Relaxed structures: Fm-3m Li2O(111) on 6H SiC(0001)A

4 cells of Li2O(111) on 4 of SiC(0001)A, with [1-10] along [11-20]; the film is strained by −4.8% and −4.8% in the plane and +2.6% along its normal. The learned potential PET-MAD placed the film on the substrate, for up to three pairs of terminations. DFT then relaxed up to 6 Å on each side of the interface, with the rest of the substrate held and the rest of the film rigid, and the same atoms of each slab alone.

The interface (36 C, 56 Li, 28 O and 36 Si atoms), relaxed in r2SCAN+rVV10:
156
Lattice="6.1485 0 0 3.0743 5.3248 0 0 0 53.76" pbc="T T F"
Si 3.073 5.322 6.774
C 6.147 1.665 7.695
C 4.514 4.489 7.698
C 7.779 4.492 7.699
C 3.071 1.772 7.836
Si 6.147 3.549 8.044
Si 1.619 0.934 8.393
Si 4.524 0.938 8.392
Si 3.071 3.45 8.393
C 6.148 3.549 10.098
C 1.526 0.88 10.27
C 4.622 0.88 10.27
C 3.074 3.559 10.272
Si 4.624 2.668 10.839
Si 7.674 2.667 10.838
Si 6.149 5.311 10.839
Si 3.074 5.323 10.873
C 0 0 12.741
C 3.074 0 12.741
C 1.537 2.662 12.741
C 4.611 2.662 12.741
Si 1.537 0.887 13.365
Si 4.611 0.887 13.365
Si 3.074 3.55 13.365
Si 6.149 3.55 13.365
C 1.537 0.887 15.251
C 4.611 0.887 15.251
C 3.074 3.55 15.251
C 6.149 3.55 15.251
Si 3.074 1.775 15.877
Si 6.148 1.775 15.877
Si 4.611 4.437 15.877
Si 7.686 4.437 15.877
C 3.074 1.775 17.762
C 6.148 1.775 17.762
C 4.611 4.437 17.762
C 7.686 4.437 17.762
Si 0 0 18.393
Si 3.074 0 18.393
Si 1.537 2.662 18.393
Si 4.611 2.662 18.393
C 0 0 20.284
C 3.074 0 20.284
C 1.537 2.662 20.284
C 4.611 2.662 20.284
Si 3.074 1.775 20.908
Si 6.148 1.775 20.908
Si 4.611 4.437 20.908
Si 7.686 4.437 20.908
C 3.074 1.775 22.794
C 6.148 1.775 22.794
C 4.611 4.437 22.794
C 7.686 4.437 22.794
Si 1.537 0.886 23.419
Si 4.611 0.887 23.418
Si 3.075 3.55 23.419
Si 6.148 3.55 23.419
C 1.537 0.883 25.308
C 4.611 0.887 25.292
C 3.078 3.552 25.308
C 6.144 3.552 25.309
Si 1.537 2.662 25.879
Si 3.096 0.013 25.965
Si 6.127 0.013 25.963
Si 4.611 2.637 25.963
C 1.537 2.662 27.817
C 4.611 2.679 27.823
C 3.089 5.316 27.823
C 6.133 5.316 27.824
Si 1.538 0.828 28.231
Si 3.124 3.578 28.232
Si 6.097 3.58 28.23
Li 7.686 4.994 29.144
Li 3.548 1.504 29.157
Li 5.689 1.511 29.174
Li 4.611 4.437 29.762
O 1.535 0.864 30.077
O 3.095 3.559 30.076
O 6.126 3.557 30.076
Li 1.538 2.663 30.424
O 4.611 0.886 30.483
Li 3.129 0.026 30.917
Li 6.092 0.025 30.919
Li 4.609 2.6 30.922
Li 1.537 0.944 32.209
Li 3.023 3.518 32.214
Li 6.198 3.518 32.213
Li 4.61 0.885 32.311
O 1.536 2.66 32.922
O 4.61 2.677 32.905
O 3.088 5.313 32.904
O 6.133 5.314 32.904
Li 3.067 1.775 33.605
Li 6.154 1.775 33.605
Li 4.611 4.436 33.578
Li 7.685 4.428 33.605
Li 1.537 2.66 34.933
Li 4.611 2.66 34.933
Li 3.074 5.322 34.933
Li 6.148 5.322 34.933
O 3.073 1.772 35.615
O 6.148 1.772 35.615
O 4.611 4.435 35.615
O 7.685 4.435 35.615
Li 1.537 0.885 36.298
Li 4.611 0.885 36.298
Li 3.074 3.547 36.298
Li 6.148 3.547 36.298
Li 3.074 1.772 37.636
Li 6.148 1.772 37.636
Li 4.611 4.435 37.636
Li 7.685 4.435 37.636
O 1.536 0.885 38.318
O 4.611 0.885 38.318
O 3.074 3.547 38.318
O 6.148 3.547 38.318
Li 1.537 2.66 39.001
Li 4.611 2.66 39.001
Li 3.074 5.322 39.001
Li 6.148 5.322 39.001
Li 1.537 0.885 40.34
Li 4.611 0.885 40.34
Li 3.074 3.547 40.34
Li 6.148 3.547 40.34
O 1.536 2.66 41.022
O 4.611 2.66 41.022
O 3.074 5.322 41.022
O 6.148 5.322 41.022
Li 3.074 1.773 41.705
Li 6.148 1.773 41.705
Li 4.611 4.435 41.705
Li 7.685 4.435 41.705
Li 1.538 2.658 43.023
Li 4.612 2.658 43.023
Li 3.075 5.321 43.023
Li 6.149 5.321 43.023
O 3.078 1.771 43.689
O 6.152 1.771 43.689
O 4.615 4.433 43.689
O 7.689 4.433 43.689
Li 1.538 0.883 44.374
Li 4.612 0.883 44.374
Li 3.075 3.545 44.374
Li 6.149 3.545 44.374
Li 3.077 1.77 45.701
Li 6.151 1.77 45.701
Li 4.614 4.433 45.701
Li 7.688 4.433 45.701
O 1.54 0.884 46.381
O 4.614 0.884 46.381
O 3.077 3.546 46.381
O 6.151 3.546 46.381
Li 1.539 2.657 47.048
Li 4.613 2.657 47.048
Li 3.076 5.32 47.048
Li 6.151 5.32 47.048

The strained slab of Fm-3m Li2O(111) alone (56 Li and 28 O atoms), relaxed in r2SCAN+rVV10:
84
Lattice="6.1485 0 0 3.0743 5.3248 0 0 0 30.72" pbc="T T F"
Li 3.076 1.772 6.595
Li 6.15 1.772 6.595
Li 4.613 4.435 6.595
Li 7.687 4.435 6.595
O 1.539 0.885 7.261
O 4.613 0.885 7.261
O 3.076 3.547 7.261
O 6.15 3.547 7.261
Li 1.539 2.66 7.945
Li 4.613 2.66 7.945
Li 3.076 5.322 7.945
Li 6.15 5.322 7.945
Li 1.539 0.885 9.282
Li 4.614 0.885 9.282
Li 3.076 3.548 9.282
Li 6.151 3.548 9.282
O 1.539 2.66 9.963
O 4.613 2.66 9.963
O 3.076 5.323 9.963
O 6.151 5.323 9.963
Li 3.076 1.773 10.645
Li 6.15 1.773 10.645
Li 4.613 4.435 10.645
Li 7.688 4.435 10.645
Li 1.539 2.66 11.973
Li 4.614 2.66 11.973
Li 3.077 5.323 11.973
Li 6.151 5.323 11.973
O 3.076 1.773 12.655
O 6.15 1.773 12.655
O 4.613 4.435 12.655
O 7.688 4.435 12.655
Li 1.54 0.886 13.338
Li 4.614 0.886 13.338
Li 3.077 3.548 13.338
Li 6.151 3.548 13.338
Li 3.076 1.773 14.677
Li 6.151 1.773 14.677
Li 4.614 4.435 14.677
Li 7.688 4.435 14.677
O 1.539 0.885 15.359
O 4.613 0.885 15.359
O 3.076 3.548 15.359
O 6.15 3.548 15.359
Li 1.54 2.661 16.042
Li 4.614 2.661 16.042
Li 3.077 5.323 16.042
Li 6.151 5.323 16.042
Li 1.539 0.886 17.38
Li 4.614 0.886 17.38
Li 3.077 3.548 17.38
Li 6.151 3.548 17.38
O 1.539 2.66 18.062
O 4.613 2.66 18.062
O 3.076 5.323 18.062
O 6.15 5.323 18.062
Li 3.077 1.773 18.745
Li 6.151 1.773 18.745
Li 4.614 4.436 18.745
Li 7.688 4.436 18.745
Li 1.54 2.659 20.063
Li 4.614 2.659 20.063
Li 3.077 5.321 20.063
Li 6.151 5.321 20.063
O 3.08 1.771 20.729
O 6.155 1.771 20.729
O 4.618 4.434 20.729
O 7.692 4.434 20.729
Li 1.54 0.883 21.414
Li 4.615 0.883 21.414
Li 3.078 3.546 21.414
Li 6.152 3.546 21.414
Li 3.079 1.771 22.741
Li 6.154 1.771 22.741
Li 4.617 4.433 22.741
Li 7.691 4.433 22.741
O 1.542 0.884 23.421
O 4.617 0.884 23.421
O 3.079 3.546 23.421
O 6.154 3.546 23.421
Li 1.542 2.658 24.088
Li 4.616 2.658 24.088
Li 3.079 5.32 24.088
Li 6.153 5.32 24.088

The interface (36 C, 56 Li, 28 O and 36 Si atoms), relaxed in r2SCAN+rVV10:
156
Lattice="6.1485 0 0 3.0743 5.3248 0 0 0 53.76" pbc="T T F"
Si 3.073 3.55 6.774
C 1.63 2.719 7.695
C 4.513 2.717 7.693
C 3.071 5.217 7.691
C 3.07 0 7.831
Si 6.145 1.776 8.041
Si 3.071 1.676 8.391
Si 4.694 4.487 8.391
Si 7.597 4.488 8.39
C 6.148 1.775 10.095
C 3.073 1.785 10.269
C 4.599 4.431 10.268
C 7.693 4.433 10.268
Si 1.524 0.893 10.831
Si 4.623 0.894 10.832
Si 6.147 3.536 10.831
Si 3.072 3.55 10.863
C 1.537 0.887 12.727
C 4.611 0.887 12.727
C 3.074 3.55 12.727
C 6.149 3.55 12.727
Si 0 0 13.358
Si 3.074 0 13.358
Si 1.537 2.662 13.358
Si 4.611 2.662 13.358
C 0 0 15.249
C 3.074 0 15.249
C 1.537 2.662 15.249
C 4.611 2.662 15.249
Si 1.537 0.887 15.873
Si 4.611 0.887 15.873
Si 3.074 3.55 15.873
Si 6.149 3.55 15.873
C 1.537 0.887 17.759
C 4.611 0.887 17.759
C 3.074 3.55 17.759
C 6.149 3.55 17.759
Si 3.074 1.775 18.385
Si 6.148 1.775 18.385
Si 4.611 4.437 18.385
Si 7.686 4.437 18.385
C 3.074 1.775 20.27
C 6.148 1.775 20.27
C 4.611 4.437 20.27
C 7.686 4.437 20.27
Si 0 0 20.901
Si 3.074 0 20.901
Si 1.537 2.662 20.901
Si 4.611 2.662 20.901
C 0 0 22.792
C 3.074 0 22.792
C 1.537 2.662 22.792
C 4.611 2.662 22.792
Si 3.074 1.775 23.424
Si 6.149 1.775 23.414
Si 4.611 4.438 23.415
Si 7.686 4.437 23.413
C 3.074 1.775 25.294
C 6.148 1.771 25.305
C 4.608 4.439 25.305
C 7.689 4.44 25.304
Si 6.149 3.55 25.877
Si 1.53 0.883 25.956
Si 4.619 0.883 25.955
Si 3.074 3.559 25.955
C 1.552 0.895 27.823
C 4.596 0.895 27.822
C 3.074 3.534 27.823
C 6.149 3.55 27.815
Si 3.073 0.061 28.244
Si 1.59 2.631 28.244
Si 4.56 2.633 28.245
Li 6.147 1.206 29.128
Li 4.133 4.71 29.149
Li 8.151 4.704 29.164
Li 3.075 1.776 29.774
O 3.077 0.024 30.081
O 1.561 2.656 30.081
O 4.59 2.654 30.081
Li 6.148 3.549 30.43
O 6.149 0.002 30.481
Li 1.48 0.86 30.918
Li 4.671 0.863 30.921
Li 3.078 3.616 30.924
Li 4.663 2.695 32.217
Li 7.637 2.696 32.213
Li 6.15 5.271 32.213
Li 6.15 0.004 32.312
O 1.553 0.9 32.904
O 4.598 0.901 32.905
O 3.076 3.537 32.906
O 6.15 3.554 32.923
Li 3.075 1.779 33.58
Li 6.15 1.786 33.608
Li 4.619 4.439 33.607
Li 7.681 4.438 33.607
Li 1.539 0.892 34.935
Li 4.613 0.892 34.935
Li 3.076 3.555 34.935
Li 6.15 3.555 34.935
O 3.076 1.78 35.617
O 6.15 1.78 35.617
O 4.613 4.442 35.617
O 7.687 4.442 35.617
Li 3.076 0.005 36.3
Li 6.15 0.005 36.3
Li 4.613 2.667 36.3
Li 7.688 2.667 36.3
Li 3.076 1.78 37.638
Li 6.15 1.78 37.638
Li 4.613 4.442 37.638
Li 7.687 4.442 37.638
O 3.076 0.005 38.32
O 6.15 0.005 38.32
O 4.613 2.667 38.32
O 7.687 2.667 38.32
Li 1.539 0.892 39.003
Li 4.613 0.892 39.003
Li 3.076 3.555 39.003
Li 6.15 3.555 39.003
Li 3.076 0.005 40.341
Li 6.15 0.005 40.341
Li 4.613 2.667 40.341
Li 7.687 2.667 40.341
O 1.538 0.893 41.023
O 4.613 0.893 41.023
O 3.076 3.555 41.023
O 6.15 3.555 41.023
Li 3.076 1.78 41.706
Li 6.15 1.78 41.706
Li 4.613 4.442 41.706
Li 7.688 4.442 41.706
Li 1.54 0.894 43.025
Li 4.614 0.894 43.025
Li 3.077 3.557 43.025
Li 6.151 3.557 43.025
O 3.08 1.782 43.691
O 6.154 1.782 43.691
O 4.617 4.444 43.691
O 7.691 4.444 43.691
Li 3.077 0.007 44.375
Li 6.151 0.007 44.375
Li 4.614 2.67 44.375
Li 7.689 2.67 44.375
Li 3.079 1.782 45.703
Li 6.153 1.782 45.703
Li 4.616 4.444 45.703
Li 7.69 4.444 45.703
O 0.005 0.006 46.383
O 3.079 0.006 46.383
O 1.542 2.669 46.383
O 4.616 2.669 46.383
Li 1.541 0.895 47.05
Li 4.615 0.895 47.05
Li 3.078 3.558 47.05
Li 6.153 3.558 47.05

The interface (36 C, 56 Li, 28 O and 36 Si atoms), relaxed in r2SCAN+rVV10:
156
Lattice="6.1485 0 0 3.0743 5.3248 0 0 0 53.76" pbc="T T F"
Si 7.685 4.437 6.775
C 4.613 0.781 7.699
C 2.977 3.601 7.697
C 6.244 3.606 7.702
C 1.538 0.886 7.824
Si 4.611 2.664 8.05
Si 0.088 0.048 8.393
Si 2.987 0.052 8.393
Si 1.537 2.557 8.396
C 4.617 2.662 10.101
C 7.687 2.667 10.276
C 3.074 5.32 10.273
C 6.157 5.324 10.271
Si 4.615 0.898 10.828
Si 3.088 3.541 10.829
Si 6.14 3.546 10.827
Si 1.541 0.885 10.857
C 1.537 0.887 12.727
C 4.611 0.887 12.727
C 3.074 3.55 12.727
C 6.149 3.55 12.727
Si 3.074 1.775 13.353
Si 6.148 1.775 13.353
Si 4.611 4.437 13.353
Si 7.686 4.437 13.353
C 3.074 1.775 15.238
C 6.148 1.775 15.238
C 4.611 4.437 15.238
C 7.686 4.437 15.238
Si 0 0 15.869
Si 3.074 0 15.869
Si 1.537 2.662 15.869
Si 4.611 2.662 15.869
C 0 0 17.76
C 3.074 0 17.76
C 1.537 2.662 17.76
C 4.611 2.662 17.76
Si 3.074 1.775 18.384
Si 6.148 1.775 18.384
Si 4.611 4.437 18.384
Si 7.686 4.437 18.384
C 3.074 1.775 20.27
C 6.148 1.775 20.27
C 4.611 4.437 20.27
C 7.686 4.437 20.27
Si 1.537 0.887 20.896
Si 4.611 0.887 20.896
Si 3.074 3.55 20.896
Si 6.149 3.55 20.896
C 1.537 0.887 22.781
C 4.611 0.887 22.781
C 3.074 3.55 22.781
C 6.149 3.55 22.781
Si 4.611 2.662 23.42
Si 7.686 2.666 23.41
Si 6.151 5.323 23.409
Si 9.22 5.323 23.409
C 4.612 2.662 25.295
C 7.685 2.667 25.307
C 6.152 5.323 25.305
C 9.219 5.323 25.305
Si 1.537 0.887 25.874
Si 4.611 0.878 25.955
Si 3.066 3.555 25.954
Si 6.156 3.555 25.956
C 1.537 0.888 27.813
C 4.612 0.903 27.823
C 3.09 3.543 27.822
C 6.134 3.542 27.823
Si 3.125 1.804 28.245
Si 6.097 1.806 28.243
Si 4.612 4.378 28.242
Li 7.688 3.235 29.126
Li 6.631 5.051 29.146
Li 8.767 5.064 29.178
Li 4.612 2.662 29.771
O 3.096 1.784 30.081
O 6.125 1.78 30.081
O 4.607 4.414 30.081
Li 1.539 0.89 30.431
O 7.685 4.436 30.482
Li 4.604 0.823 30.925
Li 3.012 3.57 30.922
Li 6.205 3.576 30.918
Li 3.022 1.742 32.221
Li 6.196 1.741 32.215
Li 4.608 4.492 32.21
Li 7.683 4.434 32.313
O 1.535 0.883 32.924
O 4.608 0.901 32.908
O 3.086 3.537 32.906
O 6.131 3.537 32.904
Li 1.534 2.652 33.608
Li 4.61 2.66 33.581
Li 3.078 5.324 33.608
Li 6.139 5.323 33.608
Li 1.535 0.884 34.936
Li 4.609 0.884 34.936
Li 3.072 3.546 34.936
Li 6.146 3.546 34.936
O 1.534 2.658 35.618
O 4.608 2.658 35.618
O 3.071 5.321 35.618
O 6.146 5.321 35.618
Li 3.072 1.771 36.301
Li 6.146 1.771 36.301
Li 4.609 4.434 36.301
Li 7.683 4.434 36.301
Li 1.535 2.659 37.639
Li 4.609 2.659 37.639
Li 3.072 5.321 37.639
Li 6.146 5.321 37.639
O 3.071 1.771 38.321
O 6.146 1.771 38.321
O 4.609 4.433 38.321
O 7.683 4.433 38.321
Li 1.535 0.884 39.004
Li 4.609 0.884 39.004
Li 3.072 3.546 39.004
Li 6.146 3.546 39.004
Li 3.072 1.771 40.342
Li 6.146 1.771 40.342
Li 4.609 4.433 40.342
Li 7.683 4.433 40.342
O 1.534 0.883 41.024
O 4.608 0.883 41.024
O 3.071 3.546 41.024
O 6.146 3.546 41.024
Li 1.535 2.659 41.707
Li 4.609 2.659 41.707
Li 3.072 5.321 41.707
Li 6.146 5.321 41.707
Li 1.535 0.882 43.026
Li 4.61 0.882 43.026
Li 3.072 3.544 43.026
Li 6.147 3.544 43.026
O 1.538 2.657 43.691
O 4.613 2.657 43.691
O 3.076 5.319 43.691
O 6.15 5.319 43.691
Li 3.073 1.769 44.376
Li 6.147 1.769 44.376
Li 4.61 4.431 44.376
Li 7.684 4.431 44.376
Li 1.538 2.656 45.704
Li 4.612 2.656 45.704
Li 3.075 5.319 45.704
Li 6.149 5.319 45.704
O 3.075 1.77 46.383
O 6.149 1.77 46.383
O 4.612 4.432 46.383
O 7.686 4.432 46.383
Li 1.537 0.881 47.051
Li 4.611 0.881 47.051
Li 3.074 3.543 47.051
Li 6.148 3.543 47.051
